Relaxed surfaces of Ti3Pt (Pm-3n)

Miller indices refer to the conventional cell with roughly a = 5.0 Å. A slab's termination, or an adsorbate's site, needn't be the most stable one. Unless it was free, the lattice is the bulk crystal's, which may come from another functional.

A (100) slab (6 Pt and 18 Ti atoms), relaxed in r2SCAN with the first 8 atoms held:
24
Lattice="5.0226 0 0 0 5.0226 0 0 0 28.512" pbc="T T F"
Ti 0 2.511 12.373
Ti 1.256 0 13.628
Ti 3.767 0 13.628
Pt 2.511 2.511 13.628
Ti 0 2.511 14.884
Pt 0 0 16.139
Ti 2.511 1.256 16.139
Ti 2.511 3.767 16.139
Ti 0 2.511 7.456
Pt 2.511 2.511 8.621
Ti 1.249 0 8.698
Ti 3.773 0 8.698
Ti 0 2.511 9.836
Pt 0 0 11.133
Ti 2.511 1.254 11.154
Ti 2.511 3.768 11.154
Ti 0 2.511 17.447
Ti 1.255 0 18.618
Ti 3.768 0 18.618
Pt 2.511 2.511 18.681
Ti 0 2.511 20.081
Pt 0 0 21.033
Ti 2.511 1.176 21.071
Ti 2.511 3.847 21.071

A (100) slab (12 Pt and 36 Ti atoms), relaxed in r2SCAN with the first 18 atoms held:
48
Lattice="5.0226 0 0 0 10.0451 0 0 0 29.7677" pbc="T T F"
Ti 2.511 0 12.373
Ti 2.511 5.023 12.373
Ti 0 1.256 13.628
Pt 2.511 2.511 13.628
Ti 0 3.767 13.628
Ti 0 6.278 13.628
Pt 2.511 7.534 13.628
Ti 0 8.789 13.628
Ti 2.511 0 14.884
Ti 2.511 5.023 14.884
Pt 0 0 16.139
Ti 1.256 2.511 16.139
Ti 3.767 2.511 16.139
Pt 0 5.023 16.139
Ti 1.256 7.534 16.139
Ti 3.767 7.534 16.139
Ti 2.511 0 17.395
Ti 2.511 5.023 17.395
Ti 2.511 0 7.464
Ti 0 3.689 8.648
Ti 0 6.356 8.648
Pt 2.511 2.436 8.702
Pt 2.511 7.609 8.702
Ti 0 1.253 8.771
Ti 0 8.792 8.771
Ti 2.511 5.023 9.647
Ti 2.511 0 9.879
Pt 0 5.023 11.08
Pt 0 0 11.16
Ti 1.252 2.562 11.158
Ti 3.771 2.562 11.158
Ti 1.252 7.483 11.158
Ti 3.771 7.483 11.158
Ti 0 1.249 18.621
Pt 2.511 2.506 18.642
Ti 0 3.764 18.609
Ti 0 6.281 18.609
Pt 2.511 7.54 18.642
Ti 0 8.796 18.621
Ti 2.511 5.023 19.908
Ti 2.511 0 20.06
Pt 0 0 21.021
Ti 1.235 2.568 21.057
Ti 3.787 2.568 21.057
Ti 1.235 7.477 21.057
Ti 3.787 7.477 21.057
Pt 0 5.023 21.158
Ti 2.511 5.023 22.304

A (210) slab (20 Pt and 60 Ti atoms), relaxed in r2SCAN:
80
Lattice="5.0226 0 0 0 22.4615 0 0 0 25.9308" pbc="T T F"
Pt 0 22.283 7.583
Ti 0 4.491 8.077
Ti 0 15.729 8.098
Ti 2.511 0.652 8.276
Ti 2.511 11.869 8.339
Pt 2.511 3.371 8.549
Ti 2.511 6.033 8.534
Ti 2.511 17.244 8.531
Pt 2.511 14.579 8.555
Ti 1.251 20.179 8.648
Ti 3.772 20.179 8.648
Ti 1.29 8.942 8.651
Ti 3.733 8.942 8.651
Ti 0 2.28 9.103
Ti 0 13.511 9.124
Pt 0 6.679 9.501
Pt 0 17.908 9.517
Ti 0 0.036 10.144
Ti 0 11.263 10.146
Ti 2.511 1.589 10.699
Ti 2.511 7.215 10.709
Pt 2.511 10.119 10.721
Ti 2.511 12.818 10.689
Ti 2.511 18.451 10.702
Pt 2.511 21.344 10.732
Ti 1.256 4.461 10.764
Ti 3.767 4.461 10.764
Ti 1.255 15.696 10.774
Ti 3.767 15.696 10.774
Ti 0 9.014 11.299
Ti 0 20.248 11.317
Pt 0 2.23 11.856
Pt 0 13.456 11.851
Ti 0 6.744 12.373
Ti 0 17.976 12.371
Ti 2.511 8.461 12.929
Ti 2.511 19.704 12.942
Ti 1.256 0.008 12.966
Ti 3.766 0.008 12.966
Ti 2.511 2.77 13.002
Pt 2.511 5.615 12.965
Ti 1.256 11.222 12.964
Ti 3.766 11.222 12.964
Ti 2.511 13.989 12.988
Pt 2.511 16.846 12.965
Ti 0 4.487 13.557
Ti 0 15.716 13.56
Pt 0 9 14.075
Pt 0 20.237 14.08
Ti 0 2.217 14.632
Ti 0 13.444 14.614
Pt 2.511 1.112 15.209
Ti 2.511 4.016 15.222
Ti 1.256 6.77 15.167
Ti 3.767 6.77 15.167
Ti 2.511 9.641 15.231
Pt 2.511 12.348 15.199
Ti 2.511 15.241 15.229
Ti 1.255 17.996 15.157
Ti 3.767 17.996 15.157
Ti 2.511 20.874 15.241
Ti 0 11.195 15.787
Ti 0 22.429 15.785
Pt 0 4.552 16.43
Pt 0 15.784 16.414
Ti 0 8.951 16.828
Ti 0 20.182 16.807
Ti 1.29 2.289 17.28
Ti 3.733 2.289 17.28
Ti 1.251 13.514 17.283
Ti 3.772 13.514 17.283
Ti 2.511 5.198 17.396
Pt 2.511 7.859 17.382
Ti 2.511 16.448 17.4
Pt 2.511 19.114 17.376
Ti 2.511 21.823 17.592
Ti 2.511 10.579 17.655
Ti 0 17.963 17.833
Ti 0 6.74 17.854
Pt 0 11.409 18.348

A (111) slab (16 Pt and 48 Ti atoms), relaxed in r2SCAN:
64
Lattice="7.103 0 0 0 12.3027 0 0 0 26.2991" pbc="T T F"
Pt 0.01 0.003 7.679
Ti 4.396 0.094 8.111
Ti 1.47 2.299 8.108
Ti 1.208 9.903 8.11
Ti 4.662 3.372 8.21
Ti 0.657 6.474 8.152
Ti 5.367 8.523 8.208
Pt 7.054 4.136 8.908
Pt 3.567 10.202 8.971
Ti 2.693 4.633 9.459
Ti 5.26 6.201 9.473
Ti 2.559 7.663 9.516
Ti 1.819 0.134 9.58
Ti 6.142 1.449 9.602
Ti 6.34 10.726 9.641
Pt 3.554 2.047 10.175
Pt 7.1 8.209 10.226
Ti 0.868 2.555 10.99
Ti 5.295 4.149 10.971
Ti 0.924 5.652 10.97
Ti 4.423 8.663 11.005
Ti 1.77 10.273 11.02
Ti 4.46 11.774 11.022
Pt 0.003 -0.001 11.749
Pt 3.545 6.157 11.682
Ti 2.669 0.52 12.429
Ti 5.294 2.062 12.409
Ti 2.673 3.562 12.377
Ti 6.24 6.69 12.411
Ti 1.758 8.206 12.438
Ti 6.224 9.707 12.47
Pt 7.097 4.115 13.127
Pt 3.558 10.238 13.172
Ti 4.431 4.646 13.829
Ti 0.882 1.53 13.87
Ti 1.793 6.147 13.861
Ti 4.415 7.663 13.888
Ti 0.879 10.791 13.922
Ti 5.36 12.291 13.89
Pt 3.549 2.051 14.55
Pt 0.007 8.196 14.617
Ti 6.194 2.579 15.277
Ti 1.782 4.08 15.279
Ti 6.232 5.69 15.294
Ti 2.627 8.701 15.33
Ti 5.359 10.205 15.328
Ti 2.684 11.798 15.309
Pt 7.1 0.004 16.124
Pt 3.554 6.144 16.073
Ti 4.512 0.601 16.697
Ti 1.732 1.917 16.719
Ti 4.315 3.627 16.658
Ti 0.993 6.69 16.783
Ti 5.394 8.152 16.826
Ti 0.858 9.72 16.84
Pt 7.088 4.151 17.328
Pt 3.6 10.217 17.391
Ti 5.288 5.83 18.091
Ti 2.895 7.879 18.148
Ti 5.992 10.981 18.089
Ti 6.258 1.956 18.188
Ti 2.343 4.45 18.189
Ti 2.082 12.054 18.191
Pt 3.541 2.048 18.62

A (211) slab (10 Pt and 30 Ti atoms), relaxed in r2SCAN:
40
Lattice="7.103 0 0 0 8.6993 0 0 0 23.927" pbc="T T F"
Ti 2.228 3.598 7.453
Ti 4.875 7.948 7.453
Ti 1.634 0.59 7.786
Ti 5.469 4.94 7.786
Pt 6.994 2.78 8.045
Pt 0.109 7.13 8.045
Ti 4.272 2.247 8.43
Ti 2.83 6.597 8.43
Ti 6.185 0.744 9.464
Ti 0.918 5.094 9.464
Pt 3.573 0.003 9.874
Ti 1.788 2.09 9.929
Pt 3.53 4.353 9.874
Ti 5.315 6.44 9.929
Ti 6.197 3.642 10.448
Ti 0.906 7.992 10.448
Ti 4.425 2.194 11.48
Ti 2.678 6.543 11.48
Pt 0 1.45 11.964
Ti 1.814 3.625 11.964
Pt 0 5.8 11.964
Ti 5.289 7.974 11.964
Ti 2.678 0.706 12.447
Ti 4.425 5.056 12.447
Ti 6.197 3.607 13.479
Ti 0.906 7.957 13.479
Ti 5.315 0.81 13.998
Ti 1.788 5.159 13.998
Pt 3.53 2.896 14.053
Pt 3.573 7.246 14.053
Ti 0.918 2.155 14.463
Ti 6.185 6.505 14.463
Ti 2.83 0.653 15.497
Ti 4.272 5.002 15.497
Pt 0.109 0.119 15.882
Pt 6.994 4.469 15.882
Ti 5.469 2.309 16.141
Ti 1.634 6.659 16.141
Ti 2.228 3.652 16.474
Ti 4.875 8.001 16.474

A (110) slab (12 Pt and 36 Ti atoms), relaxed in r2SCAN:
48
Lattice="5.0226 0 0 0 14.2059 0 0 0 25.3544" pbc="T T F"
Ti 1.372 12.371 7.664
Ti 3.651 12.371 7.664
Ti 0 8.063 8.341
Ti 2.511 9.684 8.328
Ti 0 0.983 8.379
Ti 2.511 2.566 8.371
Pt 2.511 0.1 9.109
Pt 0 10.555 9.078
Pt 0 3.472 9.208
Pt 2.511 7.176 9.183
Ti 2.511 4.472 9.945
Ti 0 6.192 9.941
Ti 0 13.395 10.027
Ti 2.511 11.464 10.102
Ti 1.248 8.831 10.919
Ti 3.775 8.831 10.919
Ti 1.26 1.818 10.963
Ti 3.763 1.818 10.963
Ti 0 4.488 11.796
Ti 2.511 6.191 11.803
Ti 0 11.529 11.756
Ti 2.511 13.338 11.765
Pt 0 0 12.677
Pt 2.511 3.591 12.68
Pt 0 7.103 12.677
Pt 2.511 10.615 12.675
Ti 2.511 0.868 13.59
Ti 0 2.677 13.599
Ti 2.511 8.015 13.552
Ti 0 9.718 13.559
Ti 1.248 5.375 14.436
Ti 3.775 5.375 14.436
Ti 1.26 12.388 14.392
Ti 3.763 12.388 14.392
Ti 0 0.811 15.328
Ti 2.511 2.742 15.252
Ti 0 8.014 15.414
Ti 2.511 9.734 15.409
Pt 0 10.734 16.146
Pt 2.511 7.03 16.172
Pt 2.511 14.106 16.246
Pt 0 3.65 16.276
Ti 2.511 4.522 17.027
Ti 0 6.143 17.013
Ti 2.511 11.64 16.983
Ti 0 13.223 16.976
Ti 1.372 1.835 17.691
Ti 3.651 1.835 17.691

A (321) slab (16 Pt and 48 Ti atoms), relaxed in r2SCAN:
64
Lattice="8.6993 0 0 2.8998 10.85 0 0 0 24.7675" pbc="T T F"
Ti 3.404 8.733 7.455
Ti 5.323 5.872 7.626
Ti 7.988 1.558 7.768
Ti 9.584 7.211 7.822
Ti 4.996 0.839 7.861
Pt 9.99 9.995 7.882
Pt 5.676 10.152 7.954
Ti 3.59 3.794 8.122
Ti 9.222 4.346 8.664
Ti 2.237 1.768 8.826
Ti 6.415 3.391 8.918
Pt 2.921 6.219 8.926
Pt 7.338 6.201 9.015
Ti 7.929 8.852 9.048
Ti 4.987 7.974 9.389
Ti 3.634 10.683 9.58
Ti 6.408 0.627 10.064
Ti 10.833 8.733 10.101
Pt 8.657 2.316 10.315
Ti 5.102 5.017 10.344
Pt 4.35 2.33 10.361
Ti 6.554 10.458 10.433
Ti 2.141 4.124 10.652
Ti 9.451 6.786 10.7
Ti 7.969 4.849 11.323
Ti 6.51 7.557 11.392
Ti 3.628 6.574 11.689
Pt 8.684 9.308 11.746
Ti 2.204 1.162 11.805
Pt 4.34 9.294 11.777
Ti 6.529 2.906 12.023
Ti 7.928 0.232 12.125
Ti 3.672 3.643 12.642
Ti 5.07 0.969 12.744
Ti 9.395 2.713 12.962
Pt 1.459 5.431 12.991
Pt 5.814 5.417 13.022
Ti 10.87 8.151 13.079
Ti 7.989 7.168 13.376
Ti 6.53 9.876 13.445
Ti 5.048 7.939 14.067
Ti 3.658 10.601 14.116
Ti 7.945 4.267 14.334
Pt 7.249 1.545 14.407
Ti 9.397 9.708 14.423
Pt 2.942 1.559 14.452
Ti 5.191 3.248 14.703
Ti 3.666 5.992 14.667
Ti 2.165 4.041 15.187
Ti 9.512 6.75 15.378
Ti 6.57 5.873 15.719
Ti 5.184 0.484 15.849
Pt 2.878 8.506 15.842
Pt 7.161 8.524 15.752
Ti 0.663 2.107 15.941
Ti 5.277 10.379 16.104
Ti 8.009 0.081 16.645
Pt 8.823 4.572 16.813
Ti 6.603 3.036 16.906
Pt 4.509 4.73 16.885
Ti 4.914 7.513 16.946
Ti 3.611 2.317 17
Ti 9.176 8.853 17.142
Ti 2.396 5.992 17.312

A (310) slab (28 Pt and 84 Ti atoms), relaxed in r2SCAN:
112
Lattice="5.0226 0 0 0 31.7654 0 0 0 25.8179" pbc="T T F"
Ti 1.245 29.386 7.622
Ti 3.778 29.386 7.622
Ti 2.511 0.39 7.713
Ti 2.511 16.297 7.805
Ti 0 4.258 7.934
Ti 0 20.251 7.923
Pt 2.511 19.073 8.248
Pt 2.511 3.072 8.253
Pt 0 10.848 8.263
Pt 0 27.027 8.357
Ti 2.511 5.716 8.555
Ti 2.511 21.704 8.584
Ti 0 1.945 8.693
Ti 0 17.894 8.683
Ti 1.242 8.612 9.03
Ti 3.781 8.612 9.03
Ti 2.511 11.634 9.06
Ti 1.216 24.6 9.079
Ti 3.807 24.6 9.079
Ti 0 15.542 9.344
Ti 2.511 27.316 9.263
Ti 0 31.37 9.453
Pt 0 6.25 9.608
Pt 2.511 14.314 9.62
Pt 0 22.21 9.641
Pt 2.511 30.17 9.853
Ti 0 13.161 10.038
Ti 2.511 17.073 10.098
Ti 2.511 1.076 10.177
Ti 0 29.009 10.299
Ti 1.255 3.906 10.593
Ti 3.768 3.906 10.593
Ti 1.253 19.861 10.583
Ti 3.77 19.861 10.583
Ti 0 10.744 10.797
Ti 2.511 6.647 10.85
Ti 2.511 22.61 10.903
Ti 0 26.629 11.008
Pt 2.511 9.511 11.229
Pt 0 17.465 11.331
Pt 0 1.552 11.402
Pt 2.511 25.431 11.362
Ti 2.511 12.232 11.546
Ti 0 8.334 11.685
Ti 0 24.252 11.781
Ti 2.511 28.221 11.784
Ti 1.262 15.054 12.06
Ti 3.761 15.054 12.06
Ti 1.26 30.959 12.24
Ti 3.763 30.959 12.24
Ti 0 5.953 12.456
Ti 2.511 17.817 12.5
Ti 0 21.858 12.485
Ti 2.511 1.941 12.593
Pt 0 12.687 12.78
Pt 2.511 4.765 12.909
Pt 2.511 20.648 12.909
Pt 0 28.608 13.038
Ti 2.511 7.588 13.225
Ti 0 19.437 13.333
Ti 2.511 23.478 13.318
Ti 0 3.577 13.361
Ti 1.26 10.336 13.578
Ti 3.763 10.336 13.578
Ti 1.262 26.241 13.757
Ti 3.761 26.241 13.757
Ti 2.511 13.074 14.034
Ti 0 17.043 14.037
Ti 0 1.196 14.133
Ti 2.511 29.063 14.272
Pt 0 7.977 14.416
Pt 2.511 15.864 14.456
Pt 0 23.83 14.487
Pt 2.511 0.019 14.588
Ti 0 14.666 14.81
Ti 2.511 18.685 14.915
Ti 2.511 2.882 14.968
Ti 0 30.551 15.021
Ti 1.255 5.624 15.225
Ti 3.768 5.624 15.225
Ti 1.253 21.434 15.234
Ti 3.77 21.434 15.234
Ti 0 12.286 15.519
Ti 2.511 8.453 15.641
Ti 2.511 24.222 15.72
Ti 0 28.134 15.78
Pt 2.511 11.125 15.965
Pt 0 3.28 16.209
Pt 0 19.085 16.177
Pt 2.511 26.981 16.198
Ti 0 9.925 16.365
Ti 0 25.753 16.474
Ti 2.511 13.979 16.555
Ti 1.216 16.695 16.739
Ti 3.807 16.695 16.739
Ti 1.242 0.918 16.788
Ti 3.781 0.918 16.788
Ti 2.511 29.661 16.758
Ti 0 7.585 17.124
Ti 0 23.401 17.135
Ti 2.511 19.591 17.234
Ti 2.511 3.813 17.263
Pt 0 14.268 17.461
Pt 2.511 6.458 17.564
Pt 2.511 22.222 17.57
Pt 0 30.447 17.555
Ti 0 5.272 17.884
Ti 0 21.044 17.895
Ti 2.511 24.998 18.012
Ti 2.511 9.14 18.105
Ti 1.245 11.909 18.196
Ti 3.778 11.909 18.196

A (221) slab (28 Pt and 84 Ti atoms), relaxed in r2SCAN:
112
Lattice="11.2308 0 0 -4.4923 13.4769 0 0 0 26.4193" pbc="T T F"
Ti 3.04 2.291 7.496
Ti 5.608 12.451 7.546
Pt 1.152 0.372 7.648
Ti 7.593 0.895 7.933
Ti 5.269 7.548 8.013
Ti -2.68 11.283 8.102
Ti -0.202 4.475 8.19
Ti 2.845 10.871 8.249
Ti 5.12 4.229 8.283
Pt 2.351 4.538 8.367
Pt 0.048 11.175 8.44
Ti 10.025 1.517 8.706
Ti 7.778 8.141 8.679
Ti 1.315 7.076 8.879
Ti 3.463 0.255 9.028
Pt 5.565 1.868 9.046
Ti 8.002 3.743 9.002
Ti 5.725 10.333 8.976
Pt 3.381 8.624 9.202
Ti -1.212 9.038 9.494
Ti 1.091 2.214 9.587
Pt 6.74 5.964 9.737
Ti -1.518 6.003 9.827
Pt 4.465 12.738 9.847
Ti 3.966 5.907 9.9
Ti -3.883 12.653 9.909
Ti 1.783 12.669 9.879
Ti 3.347 2.965 10.363
Ti 1.057 9.724 10.383
Ti 7.829 1.71 10.683
Pt -1.117 3.408 10.662
Ti 1.125 5.148 10.73
Ti 5.649 8.465 10.712
Pt -3.366 10.105 10.687
Ti -1.135 11.836 10.713
Ti 5.636 3.715 11.118
Ti 3.344 10.5 11.169
Pt 0.018 7.492 11.518
Ti 8.456 7.452 11.481
Pt 2.254 0.734 11.567
Ti 5.065 0.703 11.577
Ti 10.637 0.704 11.55
Ti 2.814 7.467 11.564
Ti 7.864 4.509 11.893
Ti 5.576 11.255 11.948
Ti 5.658 6.557 12.335
Ti 1.101 3.208 12.409
Pt 3.383 4.86 12.383
Ti -1.153 9.958 12.424
Pt 1.112 11.604 12.425
Ti 3.36 13.28 12.414
Ti -1.123 5.239 12.766
Ti -3.387 11.97 12.784
Pt 6.738 2.246 13.21
Ti 9.54 2.282 13.152
Pt 4.492 8.985 13.21
Ti 7.318 9.009 13.164
Ti 3.937 2.21 13.268
Ti 1.667 8.961 13.255
Ti 1.141 6 13.635
Ti -1.124 12.73 13.653
Ti 1.145 1.285 14.01
Ti 5.625 4.689 14.005
Pt 7.873 6.365 13.994
Ti -1.093 8.011 13.995
Pt 5.602 13.109 14.037
Ti 3.327 11.412 14.085
Ti 3.408 6.714 14.472
Ti 1.12 13.46 14.526
Ti 8.412 3.789 14.843
Pt -0.008 3.759 14.853
Ti 2.839 3.788 14.869
Pt -2.264 10.477 14.901
Ti 0.529 10.517 14.939
Ti 6.171 10.502 14.855
Ti 7.841 0.778 15.301
Ti 5.641 7.47 15.251
Ti 5.648 2.782 15.737
Ti -1.111 6.133 15.707
Pt 1.12 7.864 15.732
Ti 3.336 9.504 15.707
Ti -3.371 12.821 15.69
Pt 3.363 1.084 15.757
Ti 7.927 8.245 16.037
Ti 10.13 1.527 16.056
Ti 1.637 5.316 16.51
Ti 7.201 5.3 16.54
Ti 5.019 12.062 16.519
Pt 4.52 5.232 16.572
Ti -0.728 11.966 16.592
Pt 2.245 12.005 16.682
Ti 1.156 2.278 16.832
Ti -1.034 8.931 16.925
Pt 5.604 9.345 17.217
Ti 5.475 0.749 17.418
Pt 7.912 2.625 17.374
Ti -1.216 4.237 17.391
Ti 3.26 7.637 17.444
Ti -3.561 10.893 17.54
Ti 3.452 2.975 17.713
Ti 1.206 9.829 17.741
Pt 8.936 6.794 17.979
Ti 8.357 0.264 18.137
Pt 6.634 13.431 18.052
Ti 2.448 0.018 18.229
Ti 6.139 7.098 18.171
Ti 0.434 6.686 18.317
Ti 3.716 10.421 18.406
Ti 5.884 3.597 18.486
Pt 1.094 4.12 18.771
Ti 10.437 2.201 18.923
Ti 3.376 5.518 18.873
